Relaxed crystal structures

RuGa2 (Fddd), relaxed in r2SCAN:
{"group": "Fddd", "origin": 2, "cell": {"a": 4.726, "b": 8.186, "c": 8.682}, "sites": [["Ru", "8a", 0.125, 0.125, 0.125], ["Ga", "16f", 0.125, 0.4556, 0.125]]}

CuGa5Se8 (C2), relaxed in r2SCAN:
{"group": "C2", "cell": {"a": 7.825, "b": 10.956, "c": 7.827, "beta": 89.82}, "sites": [["Cu", "2a", 0, 0, 0], ["Ga", "2a", 0, 0.487, 0], ["Ga", "2b", 0, 0.4992, 0.5], ["Ga", "2b", 0, 0.0119, 0.5], ["Ga", "4c", 0.7636, 0.2493, 0.2453], ["Se", "4c", 0.0177, 0.1306, 0.2464], ["Se", "4c", 0.2451, 0.868, 0.99], ["Se", "4c", 0.5065, 0.1305, 0.7521], ["Se", "4c", 0.7533, 0.8698, 0.4879]]}
